Relaxed structures from a DFT study of an O vacancy near the interface of SiO2 on the polar faces of 4H-SiC

They can include metastable forms and reference structures, such as a clean host or a free molecule. Learned potentials proposed many of the starting structures, and made any amorphous part.

A periodic cell (C91H8O62Si120, charge +2), relaxed in HSE06:
281
Lattice="11.0972 0 0 -0.4268 11.089 0 -0.8096 0.6209 25.9901" pbc="T T T"
C 4.056 4.629 0.519
C 3.17 7.618 0.64
C 7.964 1.036 0.741
C 4.923 1.635 0.673
C 0.97 5.293 0.736
C 6.152 6.854 0.714
C 8.262 9.03 0.693
C 10.849 0.105 0.781
C 1.885 2.373 0.775
C 10.014 3.046 0.808
C 7.032 3.882 0.787
C 9.182 6.061 0.817
C 0.179 8.281 0.813
C 5.306 9.813 0.788
C 2.318 10.549 0.769
Si 2.75 5.846 1.184
Si 3.62 2.895 1.254
Si 5.735 5.121 1.303
Si 7.851 7.316 1.35
Si 4.876 8.08 1.341
Si 7.032 10.32 1.285
Si 1.459 0.652 1.391
Si 6.597 2.169 1.357
Si 0.607 3.572 1.399
Si 8.736 4.313 1.402
Si -0.228 6.576 1.446
Si 1.892 8.809 1.353
Si 9.975 9.491 1.38
Si 4.031 11.035 1.372
Si 9.632 1.357 1.512
C 2.75 5.834 3.134
C 6.595 2.141 3.243
C 3.619 2.891 3.176
C 5.727 5.102 3.202
C 7.875 7.311 3.235
C 4.877 8.064 3.224
C 1.904 8.795 3.239
C 7.034 10.302 3.2
C 4.034 11.026 3.249
C 1.469 0.657 3.269
C 9.603 1.378 3.345
C 0.62 3.6 3.275
C 8.735 4.347 3.272
C -0.222 6.562 3.298
C 9.996 9.51 3.263
Si 5.31 3.377 3.844
Si 2.341 4.117 3.827
Si 4.448 6.332 3.824
Si 6.591 8.561 3.835
Si 6.171 0.419 3.862
Si 3.184 1.169 3.858
Si 0.212 1.885 3.924
Si 8.298 2.623 3.892
Si 10.445 4.834 3.895
Si 7.437 5.586 3.853
Si 1.497 7.062 3.853
Si 9.58 7.793 3.887
Si 3.606 9.297 3.866
Si 0.617 10.015 3.879
Si 8.726 10.739 3.9
C 5.314 3.369 5.746
C 2.345 4.115 5.738
C 7.442 5.585 5.747
C 4.454 6.331 5.73
C 6.59 8.553 5.737
C 6.17 0.405 5.757
C 3.185 1.161 5.763
C 0.203 1.885 5.799
C 8.297 2.62 5.774
C 10.443 4.838 5.775
C 1.495 7.061 5.751
C 9.584 7.795 5.772
C 3.608 9.292 5.762
C 0.622 10.017 5.776
C 8.725 10.742 5.782
Si 1.483 0.655 6.396
Si 9.581 1.383 6.376
Si 6.586 2.127 6.368
Si 3.614 2.882 6.379
Si 0.642 3.617 6.375
Si 8.728 4.35 6.366
Si 5.73 5.1 6.353
Si 2.764 5.833 6.377
Si -0.215 6.567 6.365
Si 7.865 7.315 6.354
Si 4.885 8.054 6.362
Si 1.908 8.786 6.383
Si 10.012 9.518 6.391
Si 7.016 10.264 6.386
Si 4.037 11.014 6.381
C 5.727 5.1 8.244
C -0.21 6.57 8.246
C 7.862 7.319 8.236
C 1.482 0.657 8.293
C 9.58 1.379 8.254
C 6.582 2.115 8.259
C 3.615 2.874 8.285
C 0.647 3.616 8.257
C 8.732 4.346 8.251
C 2.761 5.83 8.28
C 4.887 8.05 8.264
C 1.91 8.785 8.281
C 10.015 9.522 8.281
C 7.016 10.266 8.286
C 4.036 11.008 8.287
Si 10.043 3.095 8.836
Si 6.994 3.849 8.822
Si 9.165 6.104 8.816
Si 7.879 0.906 8.892
Si 4.883 1.64 8.919
Si 1.911 2.389 8.913
Si 4.035 4.597 8.908
Si 1.054 5.335 8.9
Si 6.166 6.818 8.879
Si 3.19 7.552 8.907
Si 0.201 8.287 8.892
Si 8.302 9.029 8.884
Si 5.309 9.767 8.902
Si 2.333 10.509 8.903
Si -0.661 11.253 8.895
C 10.054 3.081 10.701
C 6.985 3.841 10.685
C 9.164 6.108 10.67
C 7.881 0.908 10.815
C 1.91 2.396 10.824
C 4.04 4.595 10.822
C 1.052 5.331 10.814
C 6.167 6.816 10.785
C 3.195 7.553 10.82
C 0.199 8.282 10.79
C 8.305 9.023 10.789
C 5.311 9.765 10.822
C 2.328 10.508 10.808
C -0.665 11.259 10.792
C 4.882 1.636 10.868
Si 8.74 4.343 11.082
Si 1.471 0.665 11.395
Si 9.596 1.415 11.43
Si 6.611 2.158 11.394
Si 0.605 3.611 11.438
Si 5.767 5.082 11.383
Si 2.762 5.827 11.442
Si -0.256 6.548 11.387
Si 7.883 7.278 11.379
Si 1.9 8.778 11.415
Si 10.022 9.528 11.381
Si 7.034 10.253 11.376
Si 4.02 10.98 11.432
Si 3.597 2.892 11.487
Si 4.899 8.036 11.455
C 8.738 4.323 12.809
C 1.48 0.661 13.255
C 5.817 5.062 13.272
C -0.288 6.519 13.295
C 7.899 7.25 13.283
C 1.883 8.781 13.298
C 10.017 9.542 13.254
C 7.039 10.246 13.31
C 9.586 1.439 13.408
C 6.628 2.164 13.411
C 0.562 3.613 13.392
C 2.779 5.841 13.353
C 4.916 8.029 13.411
C 3.582 2.906 13.458
C 4.028 10.959 13.456
Si 6.192 0.404 13.627
Si 10.198 4.78 13.833
Si 7.639 5.416 13.79
Si 9.595 7.8 13.841
Si 8.385 2.869 13.867
Si 4.542 6.269 13.923
Si 1.417 7.051 13.889
Si 0.616 10.029 13.873
Si 8.754 10.771 13.91
Si 3.147 1.148 13.96
Si 0.226 1.865 13.966
Si 5.333 3.408 13.963
Si 2.237 4.181 14.026
Si 6.656 8.486 13.955
Si 3.552 9.164 14.053
C 8.728 4.383 15.13
H 1.261 7.123 15.338
O 9.525 7.944 15.472
O 0.647 10.198 15.519
O 8.711 10.522 15.538
O 2.936 0.997 15.582
O 0.412 1.657 15.628
O 5.52 3.617 15.589
O 1.979 4.45 15.648
O 4.739 6.123 15.564
O 6.973 8.58 15.586
O 3.332 8.896 15.677
Si 8.481 9.011 16.107
Si 1.495 0.535 16.189
H 8.718 4.42 16.216
Si 5.15 4.88 16.523
H 10.328 1.831 16.988
Si 2.358 5.087 17.087
O 2.382 6.701 17.108
Si 3.02 8.193 17.121
O 3.839 4.492 17.416
O 4.725 1.732 17.522
O 7.273 1.698 17.616
O 6.211 5.244 17.68
O 8.732 8.98 17.677
O 9.923 1.552 17.819
O 5.749 10.361 17.807
O 1.183 11.506 17.791
O 4.457 8.056 17.854
Si 6 0.841 18.029
O 2.064 9.099 18.066
O 1.468 4.529 18.314
Si 8.608 2.171 18.453
O 8.689 3.788 18.557
O 8.928 6.506 18.74
Si 5.494 8.956 18.657
Si 8.402 8.028 18.933
Si 1.475 10.353 18.907
Si 4.382 2.421 18.964
O 6.78 8.078 19.003
Si 5.826 5.099 19.282
O 2.875 2.552 19.402
O 5.335 3.556 19.515
Si 8.665 5.103 19.522
O 5.269 1.007 19.639
Si 1.786 3.736 19.696
H 4.797 6.03 19.729
O 0.13 10.069 19.727
O 8.28 1.442 19.85
O 2.611 10.813 20.011
O 7.176 5.24 20.145
O 4.878 9.466 20.057
O 0.434 3.049 20.218
O 9.042 8.69 20.238
Si 4.135 10.798 20.526
O 9.738 4.906 20.697
O 2.397 4.687 20.866
Si -0.981 9.726 20.861
Si 8.742 1.202 21.377
Si -0.549 3.672 21.364
O 9.312 11.021 21.397
O 9.533 2.531 21.821
O 1.055 6.731 21.761
O 4.513 11.084 22.034
O -0.248 9.011 22.097
O 7.384 1.033 22.244
Si 1.661 5.294 22.196
O 0.421 4.27 22.519
Si 0.192 7.635 22.794
Si 6.079 0.551 23.083
O 9.974 6.78 23.228
O 2.558 5.547 23.504
O 5.269 1.611 23.941
O 8.848 4.447 24.125
O 1.145 7.915 24.068
O 4.049 3.693 24.224
O 6.117 10.574 24.171
O 9.796 2.033 24.348
O 5.083 5.973 24.334
O 3.939 8.168 24.279
O 6.683 8.22 24.305
O 2.393 10.103 24.339
O 8.675 10.408 24.343
O 2.635 1.554 24.375
O -0.003 11.215 24.357
Si 9.596 5.865 24.502
Si 3.675 5.177 24.629
Si 4.056 2.215 24.796
Si 5.321 7.497 24.841
Si 2.448 8.553 24.786
Si 7.292 9.67 24.823
Si 1.5 11.3 24.919
Si 9.635 11.622 24.915
Si 8.819 3.112 25.076
O -0.09 5.661 25.313
O 7.486 2.104 25.354
O 8.555 6.747 25.376
H 0.996 3.005 25.671
H 6.257 4.494 25.683
H -0.647 8.853 25.709
H 4.466 10.444 25.685

A periodic cell (C91H8O62Si120, charge +1, net moment 1 μB), relaxed in HSE06:
281
Lattice="11.0972 0 0 -0.4268 11.089 0 -0.8096 0.6209 25.9901" pbc="T T T"
C 4.053 4.632 0.516
C 3.162 7.626 0.642
C 7.959 1.047 0.75
C 4.933 1.631 0.662
C 0.964 5.3 0.739
C 6.149 6.862 0.718
C 8.267 9.033 0.714
C 10.846 0.116 0.782
C 1.883 2.381 0.78
C 10.009 3.051 0.807
C 7.028 3.891 0.796
C 9.179 6.069 0.823
C 0.178 8.291 0.823
C 5.302 9.817 0.797
C 2.313 10.562 0.778
Si 3.625 2.896 1.248
Si 2.747 5.851 1.183
Si 5.73 5.129 1.306
Si 4.871 8.086 1.346
Si 7.03 10.328 1.288
Si 1.455 0.662 1.398
Si 6.593 2.176 1.367
Si 0.603 3.579 1.402
Si 8.733 4.32 1.407
Si 7.848 7.323 1.361
Si 1.89 8.82 1.359
Si 9.976 9.502 1.39
Si 4.031 11.043 1.377
Si 9.629 1.366 1.515
Si -0.23 6.585 1.452
C 2.749 5.843 3.138
C 3.619 2.898 3.177
C 5.725 5.112 3.209
C 7.873 7.321 3.246
C 4.875 8.073 3.231
C 1.903 8.806 3.248
C 7.032 10.314 3.207
C 1.466 0.668 3.278
C 6.592 2.152 3.254
C 0.617 3.609 3.28
C 8.733 4.358 3.28
C -0.223 6.572 3.306
C 9.996 9.523 3.273
C 4.033 11.037 3.257
C 9.6 1.389 3.35
Si 2.341 4.126 3.831
Si 4.446 6.342 3.832
Si 6.589 8.573 3.845
Si 6.169 0.43 3.873
Si 3.183 1.179 3.867
Si 0.209 1.896 3.933
Si 8.296 2.634 3.902
Si 5.308 3.388 3.854
Si 10.443 4.845 3.903
Si 7.435 5.596 3.863
Si 1.496 7.073 3.861
Si 9.579 7.805 3.897
Si 3.605 9.308 3.876
Si 0.616 10.026 3.891
Si 8.724 10.751 3.91
C 2.345 4.126 5.745
C 4.454 6.345 5.739
C 6.59 8.567 5.747
C 6.17 0.418 5.768
C 3.185 1.174 5.773
C 0.202 1.897 5.809
C 8.297 2.633 5.785
C 5.313 3.382 5.757
C 10.443 4.85 5.784
C 7.442 5.598 5.758
C 1.495 7.075 5.759
C 9.584 7.809 5.782
C 3.608 9.306 5.773
C 0.621 10.03 5.788
C 8.724 10.755 5.793
Si 1.483 0.669 6.411
Si 9.579 1.396 6.393
Si 6.586 2.139 6.384
Si 3.614 2.894 6.393
Si 0.642 3.63 6.386
Si 8.728 4.363 6.379
Si 5.73 5.113 6.367
Si 2.764 5.845 6.388
Si -0.215 6.58 6.376
Si 7.865 7.33 6.368
Si 4.885 8.069 6.377
Si 1.909 8.8 6.396
Si 10.011 9.533 6.406
Si 7.015 10.279 6.403
Si 4.038 11.028 6.397
C 7.864 7.337 8.248
C 1.484 0.672 8.306
C 9.58 1.393 8.269
C 6.584 2.129 8.274
C 3.617 2.888 8.298
C 0.648 3.631 8.267
C 8.733 4.36 8.262
C 5.729 5.115 8.255
C 2.763 5.845 8.289
C -0.209 6.586 8.255
C 4.889 8.068 8.277
C 1.911 8.802 8.292
C 10.014 9.539 8.295
C 7.016 10.283 8.301
C 4.039 11.025 8.301
Si 6.994 3.861 8.842
Si 9.166 6.119 8.829
Si 7.878 0.922 8.92
Si 4.886 1.656 8.945
Si 1.913 2.405 8.93
Si 10.044 3.109 8.853
Si 4.037 4.612 8.923
Si 1.056 5.35 8.913
Si 6.167 6.834 8.894
Si 3.192 7.569 8.921
Si 0.202 8.304 8.906
Si 8.3 9.049 8.908
Si 5.311 9.787 8.926
Si 2.337 10.527 8.924
Si -0.66 11.27 8.914
C 10.057 3.097 10.716
C 6.987 3.851 10.701
C 9.166 6.125 10.68
C 7.883 0.927 10.843
C 1.913 2.414 10.839
C 4.042 4.612 10.833
C 1.056 5.346 10.823
C 6.169 6.833 10.795
C 3.198 7.571 10.83
C 0.2 8.3 10.799
C 8.301 9.049 10.811
C 5.314 9.788 10.844
C 2.337 10.53 10.825
C -0.661 11.279 10.809
C 4.886 1.655 10.89
Si 8.74 4.358 11.097
Si 1.478 0.683 11.415
Si 6.612 2.169 11.447
Si 5.773 5.097 11.396
Si -0.253 6.565 11.396
Si 7.886 7.299 11.391
Si 1.903 8.8 11.425
Si 10.022 9.547 11.399
Si 7.026 10.282 11.433
Si 9.598 1.432 11.458
Si 3.602 2.909 11.507
Si 0.608 3.627 11.457
Si 2.766 5.846 11.455
Si 4.904 8.059 11.47
Si 4.033 11.003 11.483
C 8.742 4.34 12.823
C 1.486 0.682 13.275
C 5.822 5.083 13.28
C -0.281 6.535 13.296
C 7.907 7.269 13.288
C 1.885 8.801 13.3
C 10.024 9.562 13.27
C 9.591 1.458 13.439
C 6.631 2.189 13.437
C 0.566 3.63 13.409
C 2.785 5.861 13.36
C 4.924 8.056 13.416
C 7.033 10.277 13.356
C 3.585 2.927 13.473
C 4.031 10.985 13.471
Si 10.202 4.8 13.845
Si 7.645 5.438 13.8
Si 9.604 7.816 13.845
Si 6.193 0.435 13.878
Si 8.383 2.893 13.894
Si 4.551 6.298 13.923
Si 1.422 7.073 13.895
Si 0.625 10.049 13.891
Si 8.755 10.783 13.938
Si 3.154 1.165 13.984
Si 0.234 1.881 13.998
Si 5.338 3.433 13.982
Si 2.242 4.203 14.042
Si 6.669 8.508 13.972
Si 3.555 9.197 14.054
C 8.734 4.417 15.142
H 1.256 7.147 15.34
O 9.554 7.947 15.475
O 0.672 10.218 15.535
O 2.959 1.028 15.613
O 5.498 3.635 15.613
O 4.774 6.169 15.552
O 7.006 8.56 15.597
O 8.733 10.521 15.566
O 0.436 1.664 15.658
O 1.975 4.476 15.655
O 3.326 8.94 15.669
Si 8.507 9.004 16.126
Si 1.526 0.544 16.232
H 8.721 4.462 16.226
Si 5.158 4.932 16.529
Si 6.179 0.778 17.121
H 10.402 1.793 17.058
Si 2.363 5.128 17.093
O 2.39 6.741 17.077
Si 3.03 8.227 17.115
O 7.45 1.736 17.227
O 3.85 4.583 17.407
O 5.966 10.354 17.608
O 4.863 1.484 17.708
O 6.24 5.311 17.656
O 8.779 8.963 17.689
O 4.48 8.134 17.811
O 1.213 11.491 17.829
O 9.998 1.557 17.902
O 2.041 9.088 18.055
Si 8.589 2.149 18.346
O 1.463 4.586 18.317
O 8.646 3.767 18.478
Si 5.551 9.06 18.553
O 8.918 6.471 18.671
Si 8.389 7.985 18.912
Si 1.454 10.308 18.942
O 6.775 8.104 18.96
Si 4.514 2.251 19.127
O 2.957 2.62 19.238
Si 5.853 5.06 19.25
O 5.466 3.499 19.375
Si 8.666 5.068 19.457
Si 1.846 3.713 19.643
O 8.135 1.422 19.717
H 4.801 5.943 19.74
O 0.049 10.013 19.662
O 4.923 9.666 19.885
O 7.202 5.24 20.122
O 2.512 10.634 20.143
O 0.503 2.987 20.172
O 4.923 1.194 20.256
O 9.031 8.569 20.255
O 9.772 4.838 20.598
Si 4.057 10.786 20.639
Si 10.067 9.672 20.817
O 2.404 4.648 20.866
Si 8.636 1.149 21.238
Si -0.542 3.586 21.27
O 9.208 10.963 21.276
O 9.495 2.453 21.68
O 1.042 6.688 21.77
O -0.262 9.004 22.072
O 7.315 0.935 22.162
Si 1.631 5.232 22.178
O 4.521 10.669 22.179
O 0.381 4.204 22.466
Si 0.187 7.629 22.773
Si 5.611 11.519 23.05
O 9.967 6.785 23.229
O 2.516 5.46 23.511
O 5.2 1.549 23.825
O 1.146 7.923 24.047
O 8.825 4.461 24.132
O 4.137 3.698 24.249
O 9.741 2.031 24.33
O 5.056 6.001 24.322
O 3.929 8.197 24.29
O 6.668 8.246 24.309
O 6.166 10.648 24.275
O 2.618 1.592 24.392
O 2.373 10.124 24.354
O 8.706 10.379 24.36
O -0.007 11.257 24.355
Si 9.584 5.875 24.502
Si 3.671 5.167 24.618
Si 4.078 2.2 24.765
Si 5.307 7.518 24.841
Si 2.434 8.57 24.782
Si 7.308 9.675 24.848
Si 1.492 11.33 24.926
Si 9.624 11.633 24.909
Si 8.788 3.121 25.073
O -0.103 5.67 25.318
O 7.437 2.144 25.363
O 8.548 6.763 25.382
H 0.991 3.01 25.676
H 6.248 4.499 25.692
H -0.65 8.866 25.718
H 4.464 10.45 25.695

A periodic cell (C91H8O62Si120), relaxed in HSE06:
281
Lattice="11.0972 0 0 -0.4268 11.089 0 -0.8096 0.6209 25.9901" pbc="T T T"
C 4.049 4.631 0.509
C 3.157 7.626 0.634
C 4.932 1.63 0.66
C 0.961 5.3 0.737
C 6.144 6.863 0.714
C 8.261 9.038 0.706
C 10.843 0.119 0.778
C 7.955 1.049 0.75
C 1.88 2.382 0.778
C 10.006 3.053 0.805
C 7.024 3.893 0.794
C 9.178 6.072 0.814
C 0.174 8.294 0.818
C 5.299 9.819 0.792
C 2.311 10.564 0.774
Si 3.623 2.896 1.244
Si 2.744 5.852 1.181
Si 5.725 5.13 1.304
Si 4.866 8.088 1.342
Si 7.026 10.33 1.288
Si 1.452 0.664 1.397
Si 6.59 2.178 1.369
Si 0.599 3.58 1.403
Si 8.73 4.323 1.403
Si -0.233 6.587 1.449
Si 7.844 7.326 1.355
Si 1.887 8.822 1.356
Si 9.971 9.505 1.386
Si 4.028 11.044 1.376
Si 9.626 1.368 1.515
C 2.745 5.846 3.135
C 3.616 2.901 3.174
C 5.72 5.115 3.206
C 7.869 7.325 3.24
C 4.87 8.077 3.227
C 1.899 8.81 3.244
C 7.028 10.317 3.205
C 1.462 0.671 3.276
C 9.596 1.392 3.349
C 6.588 2.156 3.253
C 0.613 3.612 3.279
C 8.73 4.362 3.276
C -0.227 6.576 3.302
C 9.992 9.527 3.269
C 4.03 11.04 3.255
Si 2.337 4.129 3.832
Si 4.442 6.346 3.834
Si 6.585 8.577 3.845
Si 6.165 0.434 3.876
Si 3.18 1.183 3.869
Si 0.205 1.899 3.936
Si 8.292 2.638 3.904
Si 5.304 3.392 3.856
Si 10.439 4.848 3.904
Si 7.431 5.6 3.863
Si 1.492 7.076 3.861
Si 9.575 7.809 3.897
Si 3.601 9.312 3.877
Si 0.612 10.03 3.892
Si 8.719 10.755 3.913
C 2.341 4.131 5.744
C 4.45 6.351 5.738
C 6.585 8.574 5.745
C 6.165 0.424 5.768
C 3.181 1.179 5.772
C 0.197 1.902 5.809
C 8.292 2.638 5.784
C 5.309 3.387 5.756
C 10.438 4.855 5.781
C 7.438 5.604 5.755
C 1.491 7.08 5.757
C 9.58 7.814 5.779
C 3.604 9.312 5.772
C 0.616 10.035 5.786
C 8.718 10.761 5.792
Si 1.479 0.674 6.417
Si 9.573 1.401 6.399
Si 6.581 2.144 6.393
Si 3.61 2.898 6.4
Si 0.637 3.635 6.39
Si 8.722 4.368 6.384
Si 5.726 5.119 6.371
Si 2.76 5.851 6.391
Si -0.22 6.586 6.378
Si 7.86 7.337 6.372
Si 4.881 8.076 6.382
Si 1.904 8.806 6.401
Si 10.005 9.538 6.411
Si 7.01 10.285 6.41
Si 4.034 11.034 6.405
C 7.859 7.346 8.248
C 1.479 0.679 8.307
C 9.572 1.4 8.272
C 6.578 2.135 8.277
C 3.614 2.893 8.299
C 0.643 3.637 8.266
C 8.727 4.367 8.261
C 5.725 5.122 8.255
C 2.758 5.852 8.287
C -0.214 6.593 8.253
C 4.885 8.078 8.278
C 1.906 8.81 8.292
C 10.006 9.546 8.295
C 7.01 10.292 8.304
C 4.035 11.032 8.304
Si 9.159 6.126 8.832
Si 7.87 0.928 8.939
Si 1.909 2.412 8.935
Si 10.038 3.116 8.859
Si 6.988 3.865 8.853
Si 4.032 4.618 8.927
Si 1.051 5.356 8.915
Si 6.162 6.843 8.898
Si 3.187 7.577 8.925
Si 0.196 8.313 8.909
Si 8.29 9.061 8.921
Si 5.307 9.798 8.944
Si 2.336 10.535 8.937
Si -0.666 11.278 8.92
Si 4.883 1.661 8.963
C 10.05 3.105 10.717
C 6.979 3.853 10.705
C 9.159 6.132 10.677
C 1.909 2.422 10.839
C 4.038 4.62 10.831
C 1.051 5.353 10.819
C 6.164 6.844 10.792
C 3.193 7.58 10.828
C 0.193 8.309 10.796
C 8.287 9.065 10.819
C 2.339 10.541 10.831
C -0.668 11.289 10.81
C 7.875 0.935 10.855
C 4.883 1.662 10.899
C 5.309 9.801 10.853
Si 8.729 4.365 11.101
Si 1.474 0.689 11.419
Si 5.771 5.106 11.396
Si -0.258 6.572 11.393
Si 7.881 7.312 11.393
Si 1.898 8.812 11.426
Si 10.012 9.557 11.402
Si 9.587 1.439 11.47
Si 6.605 2.17 11.498
Si 3.601 2.915 11.514
Si 0.602 3.634 11.461
Si 2.762 5.855 11.454
Si 4.901 8.074 11.475
Si 7.01 10.302 11.488
Si 4.037 11.016 11.534
C 8.737 4.347 12.823
C 1.476 0.692 13.274
C 5.817 5.101 13.274
C -0.283 6.541 13.285
C 7.904 7.28 13.282
C 1.879 8.809 13.297
C 10.018 9.571 13.266
C 9.581 1.466 13.444
C 0.562 3.638 13.409
C 2.78 5.87 13.354
C 4.921 8.073 13.412
C 7.012 10.301 13.392
C 6.622 2.194 13.45
C 3.582 2.937 13.472
C 4.032 11 13.488
Si 10.195 4.808 13.844
Si 7.642 5.452 13.797
Si 9.603 7.822 13.834
Si 8.36 2.902 13.901
Si 4.548 6.318 13.913
Si 1.418 7.082 13.888
Si 0.618 10.058 13.886
Si 8.735 10.785 13.945
Si 3.152 1.166 13.983
Si 0.222 1.887 13.998
Si 5.345 3.444 13.978
Si 2.243 4.207 14.037
Si 6.673 8.53 13.975
Si 3.551 9.224 14.05
Si 6.178 0.462 14.176
C 8.733 4.436 15.139
H 1.247 7.149 15.332
O 4.767 6.204 15.54
O 9.571 7.94 15.462
O 0.668 10.223 15.529
O 2.932 1.054 15.61
O 5.499 3.676 15.605
O 7.027 8.533 15.6
O 8.753 10.511 15.573
O 0.415 1.666 15.657
O 1.984 4.476 15.651
O 3.316 8.941 15.661
Si 8.524 8.993 16.122
Si 1.512 0.552 16.226
H 8.721 4.483 16.223
Si 5.169 4.973 16.515
Si 6.195 0.696 16.776
O 7.472 1.653 17.122
H 10.389 1.738 17.058
Si 2.371 5.133 17.085
O 2.365 6.745 17.069
Si 3.034 8.221 17.103
O 3.868 4.625 17.401
O 4.917 1.428 17.522
O 5.96 10.322 17.507
O 6.258 5.364 17.63
O 8.824 8.933 17.681
O 4.482 8.104 17.792
O 1.201 11.489 17.823
O 9.993 1.518 17.91
O 2.046 9.084 18.042
Si 8.541 2.082 18.27
O 1.49 4.565 18.312
O 8.613 3.711 18.399
Si 5.575 9.065 18.473
O 8.921 6.422 18.626
Si 4.599 2.179 18.934
Si 8.399 7.94 18.878
O 6.791 8.094 18.91
Si 1.462 10.304 18.926
O 3.049 2.605 19.138
O 5.559 3.425 19.207
Si 5.891 5.001 19.207
Si 8.684 5 19.386
Si 1.926 3.659 19.599
O 8.114 1.396 19.678
O 0.063 9.993 19.656
H 4.824 5.827 19.764
O 4.947 9.629 19.836
O 4.983 1.155 20.109
O 0.599 2.906 20.144
O 7.236 5.175 20.093
O 2.531 10.632 20.116
O 9.06 8.494 20.23
O 9.826 4.75 20.491
Si 4.096 10.778 20.554
O 2.451 4.6 20.843
Si 10.066 9.627 20.785
Si 8.639 1.117 21.181
Si -0.488 3.516 21.192
O 9.174 10.899 21.236
O 9.551 2.387 21.624
O 1.062 6.651 21.748
O 7.334 0.948 22.147
Si 1.652 5.187 22.137
O -0.257 8.971 22.051
O 4.536 10.703 22.111
O 0.397 4.163 22.408
Si 0.206 7.598 22.745
Si 5.619 11.522 23.008
O 9.986 6.757 23.213
O 2.516 5.416 23.491
O 5.203 1.534 23.815
O 1.163 7.901 24.023
O 8.818 4.461 24.134
O 6.163 10.635 24.233
O 9.734 2.035 24.323
O 4.168 3.693 24.258
O 5.046 6.006 24.314
O 3.932 8.208 24.286
O 6.671 8.239 24.312
O 2.36 10.122 24.347
O 2.624 1.593 24.39
O 8.705 10.381 24.358
O -0.009 11.267 24.352
Si 9.59 5.869 24.494
Si 3.669 5.157 24.606
Si 4.09 2.192 24.759
Si 5.303 7.519 24.837
Si 2.431 8.568 24.772
Si 7.302 9.679 24.835
Si 1.49 11.333 24.922
Si 9.62 11.638 24.903
Si 8.783 3.121 25.071
O -0.1 5.662 25.317
O 7.432 2.143 25.363
O 8.562 6.769 25.374
H 0.987 3.012 25.674
H 6.243 4.498 25.69
H -0.654 8.868 25.714
H 4.464 10.454 25.689
